Relaxed point defects in Th2Se5 (Pbcn)

Each is one defect in a periodic cell, named by the atoms that it adds and removes. Nearby atoms may have rearranged, and its site needn't be the most stable one. Unless it was free, the lattice is the bulk crystal's, which may come from another functional.

In in place of one Th atom (InSe40Th15, charge -1), loosely relaxed in r2SCAN:
56
Lattice="-8.0277 0 -8.0397 -8.0277 0 8.0397 -8.0277 10.7237 0" pbc="T T T"
Se -8.969 1.104 -6.909
Se -12.026 2.675 -6.018
Se -8.985 4.272 -5.058
Se -13.013 6.498 -5.058
Se -7.134 1.1 -4.983
Th -10.007 1.552 -3.99
Th -14.032 3.78 -4.039
Th -10.042 6.975 -4.011
Th -14.077 9.155 -4.03
Se -12.994 1.116 -3.017
Se -5.056 1.114 -2.986
Se -11.052 4.273 -2.993
Se -15.075 6.476 -2.991
Se -17.036 9.553 -2.971
Se -8.016 2.722 -2
Se -12.05 8.051 -2.008
Se -10.984 1.112 -1.059
Se -12.984 4.181 -1.062
Se -3.013 1.114 -0.984
Se -4.982 4.253 -1.02
Se -17.047 6.462 -1.004
Se -9.003 6.496 -1.012
Se -15.079 9.563 -1.027
In -14.056 1.642 -0.306
Th -5.99 1.572 -0.021
Th -18.031 3.751 0.035
Th -10.04 3.772 0.012
Th -14.064 6.885 0.004
Th -6.033 7 0
Th -18.085 9.151 -0.005
Th -10.039 9.169 0.018
Se -8.971 1.12 1.013
Se -15.085 4.165 1.046
Se -7.012 4.25 1.011
Se -19.104 6.489 1.043
Se -11.07 6.489 1.031
Se -13.033 9.576 1.018
Se -21.082 9.714 1.002
Se -12.047 2.637 1.993
Se -16.061 8.042 2.011
Se -8.039 8.042 2.016
Se -19.146 9.603 2.941
Se -7.04 1.116 2.977
Se -8.996 4.208 2.976
Se -13.028 6.478 2.997
Se -11.081 9.564 2.992
Th -10.07 1.573 4.012
Th -14.045 3.754 3.974
Th -10.042 6.911 4.024
Th -14.061 9.145 4.025
Se -11.082 4.219 5.075
Se -15.079 6.486 5.069
Se -17.02 9.615 5.066
Se -8.032 2.689 6.016
Se -12.047 8.038 6.03
Se -15.07 9.687 7.021

In in place of one Th atom (InSe40Th15, charge +1), loosely relaxed in r2SCAN:
56
Lattice="-8.0277 0 -8.0397 -8.0277 0 8.0397 -8.0277 10.7237 0" pbc="T T T"
Se -8.951 1.121 -7.015
Se -7.056 1.092 -5.07
Se -8.959 4.256 -5.126
Se -13.026 6.476 -5.023
Th -9.981 1.589 -4.208
Th -13.967 3.834 -4.037
Th -10.022 6.957 -4.001
Th -14.082 9.14 -4.02
Se -12.954 1.119 -3.096
Se -5.025 1.125 -3.05
Se -11.043 4.262 -2.974
Se -15.1 6.499 -2.985
Se -17.156 9.698 -2.872
Se -8.114 2.6 -1.994
Se -20.068 8.017 -1.99
Se -12.034 8.065 -2.008
Se -4.925 4.226 -1.154
Se -12.937 4.323 -1.123
Se -2.993 1.125 -1.045
Se -17.071 6.471 -1.011
Se -8.972 6.529 -1.019
Se -15.113 9.609 -1.036
In -14.408 1.595 -0.503
Se -11.691 1.418 -0.06
Th -5.912 1.574 -0.12
Th -18.02 3.794 0.019
Th -9.912 3.908 0.019
Th -14.065 6.922 -0.031
Th -6.02 6.885 0.012
Th -10.062 9.147 0.03
Th -18.15 9.096 0.101
Se -14.914 4.081 0.904
Se -6.986 4.207 1.014
Se -13.033 9.592 0.997
Se -19.122 6.443 1.075
Se -11.098 6.488 1.087
Se -21.129 9.456 1.056
Se -8.827 1.084 1.196
Se -3.985 2.71 1.95
Se -11.803 2.682 2.005
Se -16.068 8.04 2.009
Se -8.063 8.036 2.041
Se -6.99 1.095 2.927
Se -8.942 4.225 2.959
Se -13.068 6.457 2.999
Se -19.148 9.555 2.964
Se -11.087 9.587 2.99
Th -14.17 3.748 3.973
Th -10.029 6.96 4.03
Th -14.023 9.112 4.038
Th -9.963 1.46 4.063
Se -11.06 4.166 4.826
Se -15.073 6.467 5.038
Se -16.935 9.595 5.114
Se -8.05 2.801 5.925
Se -14.982 9.632 7.096

In in place of one Th atom (InSe40Th15, charge +3), loosely relaxed in r2SCAN:
56
Lattice="-8.0277 0 -8.0397 -8.0277 0 8.0397 -8.0277 10.7237 0" pbc="T T T"
Se -9.033 1.087 -6.985
Se -15.906 8.13 -6.077
Se -8.982 4.158 -5.069
Se -13.014 6.491 -5.091
Se -6.784 0.979 -5.013
Th -13.986 3.792 -4.051
Th -10.16 1.535 -4.033
Th -10.049 6.811 -4.047
Th -14.008 9.031 -3.797
Se -13.032 1.085 -2.968
Se -11.118 4.186 -2.952
Se -15.104 6.413 -2.983
Se -16.985 9.612 -3.01
Se -4.862 1.078 -2.904
Se -8.023 2.534 -2.079
Se -12.004 7.931 -1.964
Se -20.114 8.127 -1.893
Se -4.982 4.203 -1.052
Se -3.024 1.102 -1.029
Se -13.046 4.1 -0.971
Se -17.041 6.418 -1.04
Se -9.018 6.451 -1.007
Se -14.984 9.543 -0.963
Se -11.042 1.004 -0.879
In -14.709 1.619 -0.664
Th -9.991 3.745 -0.1
Th -6.088 6.813 -0.068
Th -6.012 1.562 0.02
Th -14.019 6.791 0.041
Th -17.845 9.094 -0.032
Th -18.073 3.788 0.095
Th -10.066 9.115 0.054
Se -15.031 4.119 1.038
Se -7.084 4.207 1.018
Se -19.099 6.517 0.999
Se -13.011 9.559 1.028
Se -8.965 1.094 1.074
Se -11.031 6.441 1.055
Se -13.062 0.818 1.209
Se -4.037 2.661 2.006
Se -16.018 7.953 2.025
Se -11.951 2.745 2.091
Se -9.111 4.204 2.902
Se -11.092 9.555 2.95
Se -7.062 1.106 3.003
Se -12.974 6.442 2.988
Se -19.052 9.523 3.014
Th -9.994 1.532 4.032
Th -10.022 6.948 4.034
Th -14.007 9.105 3.969
Th -14.095 3.802 4.074
Se -11.134 4.215 4.967
Se -17.039 9.554 5.041
Se -15.077 6.469 5.052
Se -8.185 2.953 5.882
Se -15.253 9.601 6.833

In in place of one Th atom (InSe40Th15, atomic moments summing to 0.7 μB), loosely relaxed in r2SCAN:
56
Lattice="-8.0277 0 -8.0397 -8.0277 0 8.0397 -8.0277 10.7237 0" pbc="T T T"
Se -8.975 1.103 -6.876
Se -12.024 2.688 -6.03
Se -8.975 4.287 -5.067
Se -13.008 6.493 -5.055
Se -7.159 1.105 -4.971
Th -14.039 3.799 -4.058
Th -10.021 1.565 -3.977
Th -10.05 6.973 -4.008
Th -14.082 9.122 -4.02
Se -13.008 1.109 -3.1
Se -5.023 1.109 -2.984
Se -11.057 4.271 -2.979
Se -15.081 6.467 -2.973
Se -17.042 9.559 -2.971
Se -8.005 2.713 -2
Se -12.054 8.045 -2.001
Se -10.983 1.106 -1.039
Se -3.025 1.114 -1.006
Se -12.993 4.159 -1.033
Se -4.975 4.253 -1.022
Se -17.049 6.467 -1.007
Se -9.011 6.495 -1
Se -15.083 9.573 -1.023
In -14.007 1.584 -0.502
Th -5.998 1.579 -0.012
Th -18.021 3.771 0.041
Th -10.04 3.761 0.031
Th -14.073 6.885 0.012
Th -6.022 7.004 0.007
Th -18.086 9.141 -0.005
Th -10.041 9.156 0.023
Se -8.956 1.109 1.04
Se -7.016 4.257 1.002
Se -19.101 6.488 1.04
Se -11.055 6.484 1.022
Se -13.023 9.581 1.025
Se -21.073 9.713 1.037
Se -15.093 4.172 1.056
Se -12.04 2.661 2.022
Se -16.062 8.038 2.014
Se -8.035 8.037 2.023
Se -7.06 1.111 2.948
Se -19.152 9.604 2.94
Se -8.984 4.221 2.99
Se -13.013 6.477 2.987
Se -11.081 9.571 2.99
Th -10.073 1.593 4.002
Th -14.031 3.783 3.979
Th -10.045 6.915 4.027
Th -14.073 9.114 4.015
Se -11.076 4.228 5.097
Se -15.099 6.483 5.093
Se -17.031 9.62 5.061
Se -8.029 2.694 6.016
Se -12.054 8.045 6.03
Se -15.071 9.695 7.035

In in place of one Th atom (InSe40Th15, charge +2, atomic moments summing to 0.6 μB), loosely relaxed in r2SCAN:
56
Lattice="-8.0277 0 -8.0397 -8.0277 0 8.0397 -8.0277 10.7237 0" pbc="T T T"
Se -9.066 1.082 -6.969
Se -15.931 8.104 -6.068
Se -8.979 4.165 -5.065
Se -13.009 6.491 -5.095
Se -6.781 0.954 -5.044
Th -14.012 3.794 -4.052
Th -10.172 1.544 -3.991
Th -10.04 6.825 -4.05
Th -14.003 9.043 -3.831
Se -13.036 1.089 -2.977
Se -15.089 6.434 -2.964
Se -16.985 9.592 -3.015
Se -4.849 1.077 -2.918
Se -11.131 4.211 -2.94
Se -8.005 2.535 -2.094
Se -12.003 7.941 -1.969
Se -20.113 8.13 -1.899
Se -3.035 1.098 -1.017
Se -13.051 4.106 -0.972
Se -5.005 4.215 -1.032
Se -17.026 6.434 -1.025
Se -9.009 6.45 -1.02
Se -14.994 9.537 -0.98
Se -11.045 1.005 -0.907
In -14.694 1.61 -0.604
Th -10.025 3.743 -0.057
Th -6.091 6.855 -0.074
Th -6.012 1.554 0.012
Th -14.017 6.795 0.038
Th -17.868 9.115 -0.037
Th -18.076 3.786 0.083
Th -10.065 9.111 0.056
Se -15.025 4.113 1.023
Se -7.057 4.219 0.988
Se -19.09 6.518 0.996
Se -13.006 9.551 1.037
Se -8.973 1.102 1.053
Se -11.034 6.445 1.069
Se -13.2 0.519 1.168
Se -4.041 2.674 2.013
Se -16.016 7.965 2.019
Se -11.921 2.861 2.106
Se -8.991 4.242 2.942
Se -7.061 1.108 2.981
Se -12.975 6.456 3.009
Se -19.063 9.53 2.984
Se -11.08 9.543 2.97
Th -10.028 1.577 3.979
Th -14.039 3.782 4.038
Th -10.013 6.926 4.042
Th -14.015 9.121 3.975
Se -15.061 6.463 5.041
Se -17.036 9.557 5.03
Se -11.09 4.245 5.065
Se -8.174 2.903 5.898
Se -15.284 9.602 6.821
